Relaxed structures from a DFT study of CH3CC adsorbed on Si-terminated TaSi2(10-12)

They can include metastable forms and reference structures, such as a clean host or a free molecule. Learned potentials proposed many of the starting structures, and made any amorphous part.

A slab (C3H3Si60Ta27), relaxed in rev-vdW-DF2 with the first 45 atoms held:
93
Lattice="14.3049 0 0 -4.6427 10.6756 0 0 0 22.5" pbc="T T F"
Si 10.787 1.638 6
Si 6.519 2.264 6.038
Si -0.298 5.197 6
Si 9.74 5.822 6.038
Si 2.923 8.755 6
Si -1.344 9.381 6.038
Si 13.721 0.529 6.488
Si 2.636 4.087 6.488
Si 5.857 7.646 6.488
Ta 8.317 0.564 6.88
Si 4.068 1.101 6.86
Ta 11.538 4.123 6.88
Si 7.289 4.66 6.86
Ta 0.454 7.681 6.88
Si 10.509 8.218 6.86
Ta 0.257 3.004 7.31
Ta 3.478 6.563 7.31
Ta 6.698 10.121 7.31
Ta 1.67 0.107 7.74
Ta 4.891 3.665 7.74
Ta 8.112 7.224 7.74
Si 9.069 3.049 7.759
Si -2.015 6.607 7.759
Si 1.205 10.166 7.759
Si 12.182 1.921 8.132
Si 1.098 5.48 8.132
Si 4.319 9.038 8.132
Si 6.761 2.045 8.581
Si 2.493 2.671 8.62
Si 9.981 5.604 8.581
Si 5.714 6.229 8.62
Si -1.103 9.162 8.581
Si 8.935 9.788 8.62
Si 9.695 0.936 9.069
Si -1.389 4.494 9.069
Si 1.831 8.053 9.069
Si 0.042 1.508 9.442
Si 3.263 5.067 9.442
Si 6.483 8.625 9.442
Ta 4.291 0.971 9.461
Ta 7.512 4.53 9.461
Ta 10.733 8.088 9.461
Ta 10.536 3.411 9.891
Ta -0.548 6.97 9.891
Ta 2.672 10.528 9.891
Ta 11.949 0.511 10.298
Si 5.04 3.438 10.308
Ta 0.862 4.071 10.294
Si 8.271 7.001 10.341
Ta 4.084 7.622 10.322
Si -2.812 10.56 10.315
Si 8.184 2.32 10.689
Si 11.418 5.87 10.682
Si 0.317 9.445 10.699
Si 12.768 3.077 11.161
Si 5.961 6.003 11.154
Si 1.695 6.632 11.165
Si 9.154 9.591 11.24
Si 4.921 10.188 11.175
Si 2.699 2.455 11.253
Si 5.648 1.35 11.717
Si 8.876 4.89 11.686
Si -2.2 8.454 11.715
Ta 0.282 1.423 12.024
Ta 3.497 4.949 12.026
Ta 6.747 8.469 12.072
Si 10.395 1.925 12.22
Si -0.671 5.473 12.203
Si 2.523 9.058 12.178
Ta 3.329 0.229 12.391
Ta 6.539 3.756 12.374
Ta 9.779 7.365 12.46
Ta 7.922 0.903 12.823
Ta 11.127 4.495 12.841
Ta 0.059 8.032 12.847
Si 12.184 0.286 12.936
Si 1.13 3.852 12.935
Si 4.357 7.361 12.997
Si 4.139 2.648 13.243
Si -3.647 9.833 13.191
Si 6.42 6.086 13.519
Si 12.791 2.685 13.572
Si 8.866 3.304 13.619
Si 1.753 6.262 13.572
Si -2.155 6.846 13.631
Si 4.857 9.72 13.598
Si 1.016 10.429 13.62
C 7.82 7.431 13.685
C 8.908 7.426 14.455
C 9.178 7.341 15.905
H 10.228 7.116 16.129
H 8.531 6.571 16.363
H 8.915 8.304 16.376

A slab (C3H3Si60Ta27), relaxed in rev-vdW-DF2 with the first 45 atoms held:
93
Lattice="14.3049 0 0 -4.6427 10.6756 0 0 0 22.5" pbc="T T F"
Si 10.787 1.638 6
Si 6.519 2.264 6.038
Si -0.298 5.197 6
Si 9.74 5.822 6.038
Si 2.923 8.755 6
Si -1.344 9.381 6.038
Si 13.721 0.529 6.488
Si 2.636 4.087 6.488
Si 5.857 7.646 6.488
Ta 8.317 0.564 6.88
Si 4.068 1.101 6.86
Ta 11.538 4.123 6.88
Si 7.289 4.66 6.86
Ta 0.454 7.681 6.88
Si 10.509 8.218 6.86
Ta 0.257 3.004 7.31
Ta 3.478 6.563 7.31
Ta 6.698 10.121 7.31
Ta 1.67 0.107 7.74
Ta 4.891 3.665 7.74
Ta 8.112 7.224 7.74
Si 9.069 3.049 7.759
Si -2.015 6.607 7.759
Si 1.205 10.166 7.759
Si 12.182 1.921 8.132
Si 1.098 5.48 8.132
Si 4.319 9.038 8.132
Si 6.761 2.045 8.581
Si 2.493 2.671 8.62
Si 9.981 5.604 8.581
Si 5.714 6.229 8.62
Si -1.103 9.162 8.581
Si 8.935 9.788 8.62
Si 9.695 0.936 9.069
Si -1.389 4.494 9.069
Si 1.831 8.053 9.069
Si 0.042 1.508 9.442
Si 3.263 5.067 9.442
Si 6.483 8.625 9.442
Ta 4.291 0.971 9.461
Ta 7.512 4.53 9.461
Ta 10.733 8.088 9.461
Ta 10.536 3.411 9.891
Ta -0.548 6.97 9.891
Ta 2.672 10.528 9.891
Ta 11.951 0.521 10.309
Si 5.043 3.441 10.311
Ta 0.869 4.072 10.306
Si 8.265 6.996 10.307
Ta 4.082 7.63 10.301
Si -2.818 10.582 10.316
Si 8.175 2.325 10.693
Si 11.394 5.88 10.685
Si 0.323 9.44 10.69
Si 12.77 3.074 11.208
Si 1.694 6.639 11.171
Si 4.907 10.197 11.169
Si 2.701 2.451 11.264
Si 5.905 6.005 11.26
Si 9.139 9.588 11.313
Si 5.652 1.368 11.716
Si 8.859 4.913 11.728
Si -2.184 8.437 11.663
Ta 0.282 1.41 12.013
Ta 3.491 4.953 12.037
Ta 6.719 8.506 12.015
Si 10.388 1.952 12.221
Si -0.701 5.531 12.173
Si 2.529 9.041 12.199
Ta 3.35 0.207 12.372
Ta 6.536 3.784 12.39
Ta 9.749 7.332 12.377
Ta 7.915 0.914 12.833
Ta 11.141 4.492 12.821
Ta 0.04 8.049 12.841
Si 12 0.223 12.945
Si 4.337 7.379 12.944
Si 1.034 3.892 12.957
Si 7.369 6.22 13.235
Si 4.132 2.647 13.251
Si -3.651 9.795 13.308
Si 8.867 3.322 13.635
Si 1.686 6.24 13.581
Si -2.247 6.896 13.629
Si 4.886 9.736 13.581
Si 1.01 10.442 13.617
Si 12.986 2.941 13.748
C 13.325 1.086 13.941
C 0.242 0.502 14.352
H 2.071 0.763 15.512
C 1.009 1.047 15.531
H 0.944 2.147 15.588
H 0.56 0.641 16.454

A slab (C3H3Si60Ta27), relaxed in rev-vdW-DF2 with the first 45 atoms held:
93
Lattice="14.3049 0 0 -4.6427 10.6756 0 0 0 22.5" pbc="T T F"
Si 10.787 1.638 6
Si 6.519 2.264 6.038
Si -0.298 5.197 6
Si 9.74 5.822 6.038
Si 2.923 8.755 6
Si -1.344 9.381 6.038
Si 13.721 0.529 6.488
Si 2.636 4.087 6.488
Si 5.857 7.646 6.488
Ta 8.317 0.564 6.88
Si 4.068 1.101 6.86
Ta 11.538 4.123 6.88
Si 7.289 4.66 6.86
Ta 0.454 7.681 6.88
Si 10.509 8.218 6.86
Ta 0.257 3.004 7.31
Ta 3.478 6.563 7.31
Ta 6.698 10.121 7.31
Ta 1.67 0.107 7.74
Ta 4.891 3.665 7.74
Ta 8.112 7.224 7.74
Si 9.069 3.049 7.759
Si -2.015 6.607 7.759
Si 1.205 10.166 7.759
Si 12.182 1.921 8.132
Si 1.098 5.48 8.132
Si 4.319 9.038 8.132
Si 6.761 2.045 8.581
Si 2.493 2.671 8.62
Si 9.981 5.604 8.581
Si 5.714 6.229 8.62
Si -1.103 9.162 8.581
Si 8.935 9.788 8.62
Si 9.695 0.936 9.069
Si -1.389 4.494 9.069
Si 1.831 8.053 9.069
Si 0.042 1.508 9.442
Si 3.263 5.067 9.442
Si 6.483 8.625 9.442
Ta 4.291 0.971 9.461
Ta 7.512 4.53 9.461
Ta 10.733 8.088 9.461
Ta 10.536 3.411 9.891
Ta -0.548 6.97 9.891
Ta 2.672 10.528 9.891
Ta 11.952 0.51 10.3
Si 5.034 3.44 10.307
Ta 0.867 4.063 10.293
Si 8.279 7.003 10.33
Ta 4.087 7.621 10.294
Si -2.815 10.566 10.322
Si 8.207 2.304 10.664
Si 11.388 5.888 10.703
Si 0.307 9.439 10.692
Si 12.779 3.083 11.174
Si 5.968 6.023 11.177
Si 1.697 6.618 11.156
Si 4.913 10.192 11.166
Si 2.723 2.494 11.331
Si 9.147 9.569 11.261
Si 5.648 1.337 11.687
Si -2.232 8.48 11.722
Si 8.842 4.926 11.772
Ta 0.291 1.41 12.033
Ta 6.708 8.525 12.027
Ta 3.557 4.969 12.068
Si 10.418 1.916 12.184
Si -0.682 5.483 12.2
Si 2.527 9.043 12.195
Ta 6.564 3.745 12.341
Ta 3.321 0.226 12.42
Ta 9.752 7.343 12.425
Ta 7.916 0.912 12.817
Ta 11.126 4.474 12.844
Ta 0.051 8.027 12.826
Si 12.21 0.255 12.945
Si 1.114 3.847 12.935
Si 4.317 7.452 12.918
Si 7.084 6.237 13.342
Si -3.746 9.771 13.266
Si 4.22 2.608 13.4
Si 12.746 2.631 13.573
Si 8.898 3.24 13.601
Si 1.744 6.254 13.578
Si -2.209 6.869 13.615
Si 4.928 9.804 13.585
Si 1.018 10.419 13.623
C 4.908 4.355 13.702
C 6.057 4.915 14.334
C 6.469 4.524 15.737
H 6.347 3.44 15.899
H 7.51 4.796 15.962
H 5.82 5.046 16.462

A slab (C3H3Si60Ta27), relaxed in rev-vdW-DF2 with the first 45 atoms held:
93
Lattice="14.3049 0 0 -4.6427 10.6756 0 0 0 22.5" pbc="T T F"
Si 10.787 1.638 6
Si 6.519 2.264 6.038
Si -0.298 5.197 6
Si 9.74 5.822 6.038
Si 2.923 8.755 6
Si -1.344 9.381 6.038
Si 13.721 0.529 6.488
Si 2.636 4.087 6.488
Si 5.857 7.646 6.488
Ta 8.317 0.564 6.88
Si 4.068 1.101 6.86
Ta 11.538 4.123 6.88
Si 7.289 4.66 6.86
Ta 0.454 7.681 6.88
Si 10.509 8.218 6.86
Ta 0.257 3.004 7.31
Ta 3.478 6.563 7.31
Ta 6.698 10.121 7.31
Ta 1.67 0.107 7.74
Ta 4.891 3.665 7.74
Ta 8.112 7.224 7.74
Si 9.069 3.049 7.759
Si -2.015 6.607 7.759
Si 1.205 10.166 7.759
Si 12.182 1.921 8.132
Si 1.098 5.48 8.132
Si 4.319 9.038 8.132
Si 6.761 2.045 8.581
Si 2.493 2.671 8.62
Si 9.981 5.604 8.581
Si 5.714 6.229 8.62
Si -1.103 9.162 8.581
Si 8.935 9.788 8.62
Si 9.695 0.936 9.069
Si -1.389 4.494 9.069
Si 1.831 8.053 9.069
Si 0.042 1.508 9.442
Si 3.263 5.067 9.442
Si 6.483 8.625 9.442
Ta 4.291 0.971 9.461
Ta 7.512 4.53 9.461
Ta 10.733 8.088 9.461
Ta 10.536 3.411 9.891
Ta -0.548 6.97 9.891
Ta 2.672 10.528 9.891
Ta 11.944 0.505 10.316
Si 5.046 3.444 10.313
Ta 0.865 4.072 10.307
Si 8.256 6.992 10.3
Ta 4.078 7.627 10.293
Si -2.815 10.573 10.331
Si 8.184 2.324 10.693
Si 11.411 5.878 10.689
Si 0.339 9.417 10.674
Si 9.203 9.579 11.144
Si 2.717 2.48 11.219
Si 12.79 3.063 11.178
Si 1.682 6.636 11.167
Si 4.913 10.184 11.164
Si 5.917 6.02 11.252
Si 5.692 1.356 11.691
Si 8.86 4.9 11.718
Si -2.231 8.474 11.724
Ta 3.5 4.98 12.026
Ta 6.743 8.515 12.043
Ta 0.301 1.343 12.116
Si 10.367 1.958 12.173
Si -0.702 5.501 12.227
Si 2.538 9.042 12.205
Ta 3.359 0.266 12.391
Ta 6.546 3.79 12.385
Ta 9.734 7.301 12.367
Ta 7.923 0.914 12.844
Ta 11.135 4.467 12.826
Ta 0.033 8.054 12.844
Si 1.083 3.874 12.939
Si 4.356 7.41 12.931
Si 12.117 0.297 12.971
Si 4.208 2.703 13.185
Si 7.344 6.189 13.246
Si 12.727 2.625 13.598
Si 8.867 3.315 13.629
Si 1.708 6.262 13.581
Si -2.249 6.895 13.626
Si 9.399 9.536 13.551
Si 4.979 9.833 13.575
Si 1.035 10.438 13.622
C 1.789 0.403 13.673
C 0.695 0.267 14.434
C 0.364 0.814 15.791
H 0.755 1.837 15.906
H 13.585 0.818 15.979
H 0.835 0.174 16.555

A slab (C3H3Si60Ta27), relaxed in rev-vdW-DF2 with the first 45 atoms held:
93
Lattice="14.3049 0 0 -4.6427 10.6756 0 0 0 22.5" pbc="T T F"
Si 10.787 1.638 6
Si 6.519 2.264 6.038
Si -0.298 5.197 6
Si 9.74 5.822 6.038
Si 2.923 8.755 6
Si -1.344 9.381 6.038
Si 13.721 0.529 6.488
Si 2.636 4.087 6.488
Si 5.857 7.646 6.488
Ta 8.317 0.564 6.88
Si 4.068 1.101 6.86
Ta 11.538 4.123 6.88
Si 7.289 4.66 6.86
Ta 0.454 7.681 6.88
Si 10.509 8.218 6.86
Ta 0.257 3.004 7.31
Ta 3.478 6.563 7.31
Ta 6.698 10.121 7.31
Ta 1.67 0.107 7.74
Ta 4.891 3.665 7.74
Ta 8.112 7.224 7.74
Si 9.069 3.049 7.759
Si -2.015 6.607 7.759
Si 1.205 10.166 7.759
Si 12.182 1.921 8.132
Si 1.098 5.48 8.132
Si 4.319 9.038 8.132
Si 6.761 2.045 8.581
Si 2.493 2.671 8.62
Si 9.981 5.604 8.581
Si 5.714 6.229 8.62
Si -1.103 9.162 8.581
Si 8.935 9.788 8.62
Si 9.695 0.936 9.069
Si -1.389 4.494 9.069
Si 1.831 8.053 9.069
Si 0.042 1.508 9.442
Si 3.263 5.067 9.442
Si 6.483 8.625 9.442
Ta 4.291 0.971 9.461
Ta 7.512 4.53 9.461
Ta 10.733 8.088 9.461
Ta 10.536 3.411 9.891
Ta -0.548 6.97 9.891
Ta 2.672 10.528 9.891
Ta 11.945 0.513 10.294
Si 5.064 3.452 10.346
Ta 0.867 4.072 10.334
Si 8.277 7.001 10.315
Ta 4.083 7.627 10.294
Si -2.834 10.553 10.3
Si 8.193 2.309 10.689
Si 11.408 5.879 10.698
Si 0.327 9.439 10.687
Si 2.73 2.439 11.156
Si 12.779 3.077 11.167
Si 5.949 6.039 11.183
Si 1.697 6.628 11.178
Si 4.9 10.205 11.173
Si 9.132 9.57 11.256
Si 5.644 1.359 11.718
Si 8.897 4.89 11.695
Si -2.22 8.453 11.713
Ta 0.265 1.387 12.022
Ta 6.708 8.537 12.027
Ta 3.555 4.968 12.072
Si 10.398 1.926 12.212
Si -0.692 5.501 12.189
Si 2.514 9.067 12.221
Ta 3.31 0.181 12.351
Ta 9.781 7.344 12.389
Ta 6.528 3.856 12.463
Ta 0.054 8.028 12.824
Si 12.2 0.297 12.93
Ta 7.899 0.937 12.854
Ta 11.137 4.473 12.851
Si 4.289 7.446 12.909
Si 1.182 3.793 13.011
Si 7.459 6.277 13.127
Si -3.725 9.766 13.237
Si 3.244 2.457 13.529
Si 12.848 2.713 13.571
Si 8.884 3.316 13.635
Si 1.655 6.192 13.6
Si -2.207 6.866 13.626
Si 4.936 9.821 13.584
Si 0.979 10.447 13.627
C 4.626 3.646 13.672
C 5.243 4.735 14.124
C 5.239 5.448 15.435
H 5.671 6.458 15.381
H 4.22 5.511 15.851
H 5.863 4.862 16.132
